Relaxed structures from a DFT study of Au-Al divacancy in AuAl2 (Fm-3m)

They can include metastable forms and reference structures, such as a clean host or a free molecule. Learned potentials proposed many of the starting structures, and made any amorphous part.

A periodic cell (Al63Au31), relaxed in r2SCAN:
94
Lattice="0 12.0242 0 0 0 12.0242 12.0242 0 0" pbc="T T T"
Al 4.592 1.478 1.43
Al 4.567 10.579 1.437
Al 7.49 10.604 1.43
Al 1.5 1.502 1.496
Al 10.502 1.482 1.487
Al 1.5 4.511 1.496
Al 4.505 4.505 1.495
Al 7.494 4.49 1.487
Al 10.488 4.476 1.474
Al 1.503 7.515 1.501
Al 4.499 7.512 1.501
Al 7.514 7.511 1.496
Al 10.523 7.512 1.496
Al 1.5 10.511 1.501
Al 10.517 10.517 1.495
Au 3.039 0 2.962
Au 6.006 2.993 2.995
Au 12.015 3.004 2.994
Au 3.011 6.004 3.005
Au 9.017 6.003 2.994
Au 12.016 9.023 3.005
Au 6.012 9.051 2.962
Au 9.006 12.018 2.995
Al 1.516 1.498 4.497
Al 4.517 1.49 4.496
Al 7.51 1.498 4.507
Al 10.514 1.502 4.498
Al 1.501 4.504 4.509
Al 4.508 4.52 4.515
Al 7.514 4.502 4.498
Al 10.532 4.519 4.51
Al 1.505 7.517 4.507
Al 4.518 7.53 4.497
Al 7.51 7.527 4.497
Al 10.516 7.513 4.509
Al 1.518 10.53 4.497
Al 4.499 10.511 4.509
Al 7.502 10.529 4.496
Al 10.533 10.52 4.515
Au 0.002 0.006 6.011
Au 3.027 2.997 6.011
Au 9.025 3.013 6.011
Au 0.002 6.014 6.011
Au 6.018 6.014 6.011
Au 3.007 9.019 6.011
Au 9.009 9.039 6.011
Au 6 12.012 6.011
Al 1.515 1.498 7.524
Al 4.517 1.49 7.525
Al 7.51 1.498 7.514
Al 10.514 1.502 7.523
Al 1.501 4.504 7.512
Al 4.508 4.52 7.506
Al 7.514 4.502 7.523
Al 10.532 4.519 7.511
Al 1.505 7.517 7.514
Al 4.518 7.53 7.524
Al 7.51 7.527 7.524
Al 10.516 7.513 7.512
Al 1.518 10.53 7.524
Al 4.499 10.511 7.512
Al 7.502 10.529 7.525
Al 10.533 10.52 7.506
Au 6.006 2.994 9.025
Au 12.015 3.004 9.027
Au 3.011 6.004 9.016
Au 9.017 6.003 9.027
Au 12.016 9.023 9.016
Au 9.006 12.018 9.025
Au 3.039 0 9.059
Au 6.012 9.051 9.059
Al 1.499 1.502 10.525
Al 10.502 1.482 10.534
Al 1.5 4.511 10.525
Al 4.505 4.505 10.526
Al 7.494 4.49 10.534
Al 10.488 4.476 10.548
Al 1.503 7.515 10.52
Al 4.499 7.512 10.52
Al 7.514 7.511 10.525
Al 10.523 7.512 10.525
Al 1.5 10.511 10.52
Al 10.517 10.517 10.526
Al 4.592 1.479 10.591
Al 4.567 10.579 10.584
Al 7.491 10.604 10.591
Al 7.022 1.01 12.02
Au 8.918 2.906 12.023
Au 2.999 2.997 12.023
Au 6.002 6.025 12.023
Au 12.011 5.999 12.023
Au 3.026 9.037 12.023
Au 9.009 9.011 12.023
Au 0.013 12.014 12.023

A periodic cell (Al63Au31), relaxed in r2SCAN:
94
Lattice="0 12.0242 0 0 0 12.0242 12.0242 0 0" pbc="T T T"
Au 11.976 0.036 0.004
Au 3.052 2.968 0.004
Au 6.048 5.964 0.004
Au 8.98 9.065 0.004
Au 7.514 1.502 1.161
Al 4.704 1.435 1.413
Al 10.323 1.569 1.413
Al 7.581 4.312 1.413
Al 10.484 4.472 1.431
Al 4.544 10.556 1.432
Al 7.447 10.716 1.413
Al 1.502 1.502 1.498
Al 1.519 4.501 1.485
Al 4.502 4.514 1.517
Al 1.502 7.514 1.488
Al 4.515 7.497 1.485
Al 7.514 7.514 1.498
Al 10.512 7.532 1.485
Al 1.484 10.528 1.485
Al 10.525 10.515 1.517
Au 3.048 0.005 2.954
Au 5.986 3.03 3.045
Au 11.979 3 2.954
Au 3.001 6.016 3.001
Au 9.011 5.968 2.954
Au 0.003 9.013 3.001
Au 6.016 9.061 2.954
Au 9.041 11.999 3.045
Al 1.502 1.502 4.477
Al 4.494 1.503 4.513
Al 7.514 1.502 4.487
Al 10.533 1.502 4.512
Al 1.487 4.497 4.489
Al 4.496 4.52 4.521
Al 7.513 4.521 4.512
Al 10.521 4.51 4.508
Al 1.502 7.514 4.509
Al 4.519 7.529 4.49
Al 7.514 7.514 4.477
Al 10.509 7.499 4.489
Al 1.517 10.531 4.49
Al 4.506 10.519 4.508
Al 7.514 10.507 4.513
Al 10.532 10.508 4.521
Au 0.011 -0.001 6.012
Au 2.993 3.005 6.012
Au 9.02 3.008 6.01
Au 6.011 6.023 6.012
Au 12.02 6.009 6.002
Au 3.008 9.02 6.002
Au 9.017 9.005 6.012
Au 6.008 12.02 6.011
Al 1.502 1.502 7.531
Al 4.509 1.513 7.515
Al 7.514 1.502 7.5
Al 10.518 1.492 7.515
Al 1.494 4.51 7.518
Al 4.526 4.49 7.529
Al 7.503 4.507 7.515
Al 10.527 4.515 7.512
Al 1.502 7.514 7.508
Al 4.506 7.522 7.518
Al 7.514 7.514 7.53
Al 10.521 7.507 7.518
Al 1.509 10.519 7.518
Al 4.501 10.514 7.512
Al 7.524 10.522 7.515
Al 10.502 10.539 7.529
Au 12.005 3.012 9.038
Au 3.009 6.007 9.014
Au 9.024 5.994 9.038
Au 6.004 9.035 9.038
Au 12.019 9.022 9.015
Au 3.022 12.017 9.039
Au 8.978 0.038 9.077
Au 6.049 2.967 9.077
Al 1.502 1.502 10.516
Al 1.525 4.501 10.526
Al 4.505 4.511 10.51
Al 1.502 7.514 10.512
Al 4.516 7.491 10.526
Al 7.514 7.514 10.516
Al 10.512 7.538 10.526
Al 1.478 10.528 10.526
Al 10.522 10.518 10.51
Al 4.541 1.445 10.553
Al 10.487 1.561 10.553
Al 7.572 4.476 10.553
Al 10.463 4.452 10.581
Al 4.565 10.578 10.581
Al 7.456 10.553 10.553
Al 7.514 1.503 10.68
Au 12.011 5.999 12.011
Au 3.017 9.03 12.011

A periodic cell (Al63Au31), relaxed in r2SCAN:
94
Lattice="0 12.0242 0 0 0 12.0242 12.0242 0 0" pbc="T T T"
Au 12.016 6.014 0.008
Au 3.025 9.047 0.001
Al 4.566 10.588 1.432
Al 1.48 1.499 1.502
Al 4.51 1.49 1.493
Al 10.493 1.501 1.504
Al 1.502 4.506 1.499
Al 4.509 4.508 1.494
Al 7.503 4.492 1.504
Al 10.503 4.501 1.506
Al 1.505 7.527 1.502
Al 4.488 7.514 1.503
Al 7.501 7.502 1.502
Al 10.508 7.525 1.499
Al 1.492 10.51 1.504
Al 7.492 10.532 1.493
Al 10.509 10.531 1.494
Au 5.994 2.994 2.997
Au 12.017 3.006 3.009
Au 3.007 6.003 3.006
Au 9.008 6.015 3.009
Au 5.989 9.037 2.986
Au 12.005 9.029 3.006
Au 3.015 12.011 2.986
Au 8.996 12.016 2.997
Al 1.502 1.497 4.509
Al 4.509 1.491 4.51
Al 7.503 1.501 4.494
Al 10.503 1.504 4.503
Al 1.492 4.508 4.511
Al 4.499 4.52 4.522
Al 7.506 4.501 4.503
Al 10.517 4.515 4.518
Al 1.49 7.513 4.51
Al 4.501 7.523 4.51
Al 7.498 7.525 4.509
Al 10.51 7.514 4.511
Al 1.501 10.523 4.51
Al 4.482 10.505 4.528
Al 7.493 10.531 4.51
Al 10.521 10.521 4.522
Au 12.016 0.005 6.017
Au 3.007 3.003 6.006
Au 9.008 3.006 6.018
Au 6.007 6.014 6.017
Au 12.012 6.01 6.012
Au 2.99 9.012 6.019
Au 9.005 9.029 6.006
Au 5.992 12.014 6.021
Al 1.504 1.499 7.53
Al 4.488 1.501 7.517
Al 7.501 1.499 7.505
Al 10.508 1.497 7.527
Al 1.49 4.507 7.515
Al 4.501 4.507 7.526
Al 7.499 4.506 7.527
Al 10.51 4.508 7.517
Al 1.488 7.51 7.513
Al 4.502 7.523 7.526
Al 7.501 7.527 7.53
Al 10.509 7.513 7.515
Al 1.501 10.524 7.526
Al 4.49 10.512 7.518
Al 7.503 10.51 7.517
Al 10.509 10.523 7.526
Au 5.989 2.983 9.04
Au 12.006 3.003 9.032
Au 2.99 6.016 9.015
Au 9.005 6.003 9.032
Au 6 9.047 9.05
Au 12.018 9.012 9.015
Au 3.025 12.022 9.05
Au 8.985 12.011 9.04
Al 1.492 1.501 10.513
Al 7.492 1.49 10.535
Al 10.509 1.491 10.534
Al 1.501 4.507 10.526
Al 4.482 4.525 10.507
Al 7.493 4.508 10.534
Al 10.522 4.52 10.524
Al 1.501 7.523 10.527
Al 4.49 7.515 10.515
Al 7.503 7.514 10.513
Al 10.509 7.523 10.526
Al 1.493 10.512 10.515
Al 10.527 10.505 10.508
Al 4.566 1.43 10.591
Al 4.559 10.582 10.585
Al 7.431 10.589 10.591
Au 3.016 2.983 12.014
Au 8.996 2.994 12.019
Au 5.992 6.018 12.017
Au 8.985 9.038 12.014
Au 12.02 12.014 12.017

A periodic cell (Al63Au31), relaxed in r2SCAN:
94
Lattice="0 12.0242 0 0 0 12.0242 12.0242 0 0" pbc="T T T"
Au 0.001 0.001 -0.001
Au 3.031 2.968 0.007
Au 5.998 5.997 -0.001
Au 12.022 6.001 0.014
Au 9.002 9.021 0.001
Al 4.572 1.427 1.438
Al 1.498 1.505 1.51
Al 7.498 1.483 1.499
Al 10.515 1.484 1.5
Al 1.511 4.488 1.508
Al 4.494 4.501 1.51
Al 7.507 4.513 1.508
Al 10.514 4.49 1.506
Al 1.508 7.509 1.505
Al 4.515 7.508 1.5
Al 7.509 7.524 1.51
Al 10.509 7.514 1.513
Al 1.486 10.516 1.508
Al 4.515 10.525 1.499
Al 10.5 10.514 1.51
Au 3.021 0.004 2.992
Au 9.002 -0.001 3.003
Au 5.995 2.978 2.992
Au 12.012 2.986 3.012
Au 3.013 6.012 3.012
Au 9.014 6 3.015
Au -0.001 9.009 3.015
Au 6 9.021 3.002
Al 1.507 1.492 4.516
Al 4.488 1.51 4.534
Al 7.499 1.484 4.516
Al 10.528 1.494 4.529
Al 1.496 4.503 4.516
Al 4.507 4.492 4.516
Al 7.505 4.49 4.515
Al 10.517 4.501 4.517
Al 1.498 7.507 4.517
Al 4.505 7.496 4.529
Al 7.512 7.514 4.51
Al 10.523 7.5 4.524
Al 1.508 10.519 4.515
Al 4.515 10.524 4.516
Al 7.509 10.514 4.501
Al 10.509 10.512 4.51
Au 5.998 0.001 6.027
Au 2.996 3.003 6.025
Au 9.012 2.986 6.012
Au 6.013 6.001 6.023
Au 12.018 6.005 6.019
Au 3.013 9.012 6.012
Au 9.014 9.009 6.024
Au 12.022 12.01 6.023
Al 1.507 1.491 7.532
Al 4.496 1.503 7.524
Al 7.509 1.505 7.523
Al 10.515 1.492 7.532
Al 1.494 4.505 7.519
Al 4.508 4.492 7.532
Al 7.507 4.488 7.536
Al 10.515 4.503 7.521
Al 1.496 7.508 7.521
Al 4.507 7.508 7.532
Al 7.505 7.509 7.533
Al 10.517 7.507 7.523
Al 1.511 10.516 7.536
Al 4.494 10.514 7.523
Al 7.507 10.516 7.511
Al 10.514 10.518 7.534
Au 8.991 0.004 9.047
Au 0 3.003 9.021
Au 2.996 5.999 9.021
Au 9.011 6.012 9.038
Au 5.995 9.032 9.046
Au 12.012 9.012 9.038
Au 6.006 2.968 9.056
Au 3.031 12.017 9.056
Al 1.499 1.503 10.521
Al 10.533 1.511 10.514
Al 1.507 4.492 10.533
Al 4.496 4.5 10.521
Al 7.509 4.501 10.519
Al 10.515 4.492 10.532
Al 1.507 7.508 10.533
Al 4.489 7.49 10.514
Al 7.499 7.508 10.54
Al 10.528 7.495 10.53
Al 1.498 10.514 10.519
Al 7.498 10.525 10.541
Al 10.516 10.524 10.54
Al 4.566 1.433 10.591
Al 7.437 1.427 10.597
Al 4.572 10.585 10.597
Au 8.991 2.978 12.02
Au 3.021 9.032 12.02
